Relaxed surfaces of TaWB (P4/mbm)

Miller indices refer to the conventional cell with roughly a = 5.7 Å, c = 4.8 Å. A slab's termination, or an adsorbate's site, needn't be the most stable one. Unless it was free, the lattice is the bulk crystal's, which may come from another functional.

A (001) slab (12 B, 12 Ta and 12 W atoms), relaxed in r2SCAN with the first 12 atoms held:
36
Lattice="5.6468 0 0 0 5.6468 0 0 0 28.0845" pbc="T T F"
B 0 0 12.308
B 2.823 2.823 12.308
W 3.77 0.946 13.347
W 0.946 1.877 13.347
W 4.7 3.77 13.347
W 1.877 4.7 13.347
B 0 0 14.385
B 2.823 2.823 14.385
Ta 1.841 0.982 15.776
Ta 4.665 1.841 15.776
Ta 0.982 3.806 15.776
Ta 3.806 4.665 15.776
B 0 0 7.815
B 2.823 2.823 7.815
W 3.778 0.955 8.502
W 0.955 1.868 8.502
W 4.692 3.778 8.502
W 1.868 4.692 8.502
B 0 0 9.649
B 2.823 2.823 9.649
Ta 1.844 0.98 10.914
Ta 4.667 1.844 10.914
Ta 0.98 3.803 10.914
Ta 3.803 4.667 10.914
B 0 0 17.169
B 2.823 2.823 17.169
W 3.774 0.951 18.199
W 0.951 1.873 18.199
W 4.696 3.774 18.199
W 1.873 4.696 18.199
B 0 0 19.292
B 2.823 2.823 19.292
Ta 1.842 0.981 20.566
Ta 4.666 1.842 20.566
Ta 0.981 3.804 20.566
Ta 3.804 4.666 20.566

A (101) slab (12 B, 12 Ta and 12 W atoms), relaxed in r2SCAN:
36
Lattice="5.6468 0 0 0 7.4492 0 0 0 24.7142" pbc="T T F"
Ta 3.776 2.544 7.597
W 1.028 6.245 7.634
B 2.823 0.171 7.675
B 5.613 4.157 7.98
Ta 1.081 1.782 8.056
W 3.775 5.508 8.095
Ta 4.671 0.33 9.226
W 1.895 4.065 9.251
B 5.616 5.418 9.482
B 2.804 1.952 9.757
W 4.687 3.325 9.927
Ta 1.809 7.084 9.909
W 0.935 1.922 11.142
Ta 3.801 5.616 11.144
B 2.81 3.298 11.29
B 5.636 7.257 11.569
W 3.767 1.192 11.735
Ta 0.981 4.948 11.716
Ta 4.666 3.447 12.998
W 1.88 7.202 12.979
B 0.011 1.137 13.146
B 2.837 5.096 13.424
Ta 1.846 2.779 13.571
W 4.711 6.473 13.572
Ta 3.838 1.31 14.806
W 0.96 5.069 14.787
B 2.843 6.443 14.957
B 0.031 2.977 15.233
Ta 0.975 0.615 15.488
W 3.752 4.329 15.464
W 1.871 2.887 16.62
B 0.034 4.237 16.735
Ta 4.566 6.613 16.659
B 2.823 0.775 17.04
W 4.618 2.15 17.08
Ta 1.871 5.851 17.117

A (211) slab (20 B, 20 Ta and 20 W atoms), relaxed in r2SCAN:
60
Lattice="7.4492 0 0 1.1117 9.2812 0 0 0 25.1458" pbc="T T F"
B 5.018 2.176 7.799
B 5.511 6.895 7.765
Ta 5.778 4.523 7.933
Ta 1.951 8.663 7.859
W 1.42 3.989 8.01
Ta 2.818 1.326 8.115
W 6.317 9.148 8.138
W 3.426 5.931 8.262
B 4.296 8.07 8.347
W 7.225 1.878 8.448
B 3.729 3.465 8.399
Ta 7.776 6.511 8.391
B 1.192 0.637 9.876
B 1.797 5.233 9.903
Ta 5.06 2.288 10.102
W 5.617 6.899 10.082
Ta 2.568 7.494 10.238
W 2.044 2.832 10.258
Ta 7.074 4.266 10.344
W 7.641 8.921 10.356
Ta 3.51 0.112 10.628
W 4.069 4.783 10.616
B 7.414 1.794 10.76
B 7.869 6.523 10.843
B 6.141 8.094 12.062
W 1.306 0.562 12.234
B 5.462 3.561 12.152
Ta 1.879 5.208 12.276
W 6.284 5.711 12.55
Ta 5.742 1.083 12.562
W 3.389 2.545 12.596
Ta 3.931 7.172 12.584
Ta 7.793 3.048 12.87
W 8.366 7.694 12.912
B 4.21 4.695 12.994
B 3.531 0.161 13.084
B 1.804 1.733 14.303
B 2.259 6.462 14.386
W 5.604 3.473 14.53
Ta 6.163 8.144 14.518
Ta 2.599 3.989 14.802
W 3.144 8.616 14.79
Ta 7.105 0.762 14.908
W 7.629 5.423 14.888
Ta 4.613 5.968 15.044
W 4.056 1.356 15.064
B 0.426 3.023 15.243
B 1.032 7.619 15.27
B 5.944 4.791 16.747
W 2.447 6.377 16.698
B 5.377 0.186 16.799
Ta 1.897 1.745 16.755
W 6.247 2.325 16.884
Ta 6.854 6.929 17.031
W 4.467 8.389 17.008
W 0.804 4.267 17.136
Ta 3.894 3.733 17.212
B 4.654 6.08 17.347
Ta 1.384 8.874 17.287
B 4.162 1.36 17.381

A (110) slab (12 B, 12 Ta and 12 W atoms), relaxed in r2SCAN with the first 12 atoms held:
36
Lattice="4.8585 0 0 0 7.9858 0 0 0 25.5402" pbc="T T F"
Ta 0 0.607 11.443
Ta 0 3.385 11.443
W 2.429 4.651 11.443
W 2.429 7.328 11.443
W 2.429 1.996 12.781
Ta 0 5.989 12.832
B 1.391 0 13.439
B 3.468 0 13.439
B 1.391 3.993 13.439
B 3.468 3.993 13.439
Ta 0 1.996 14.047
W 2.429 5.989 14.097
W 2.429 0.692 7.637
W 2.429 3.301 7.637
Ta 0 4.605 7.614
Ta 0 7.374 7.614
W 2.429 5.989 8.61
Ta 0 1.996 8.672
B 1.392 4.013 9.482
B 3.467 4.013 9.482
B 1.392 7.966 9.482
B 3.467 7.966 9.482
W 2.429 1.996 10.132
Ta 0 5.989 10.061
W 2.429 0.687 15.389
W 2.429 3.305 15.389
Ta 0 4.586 15.455
Ta 0 7.392 15.455
W 2.429 5.989 16.755
Ta 0 1.996 16.937
B 1.486 0.019 17.361
B 3.372 0.019 17.361
B 1.486 3.974 17.361
B 3.372 3.974 17.361
Ta 0 5.989 17.89
W 2.429 1.996 17.99
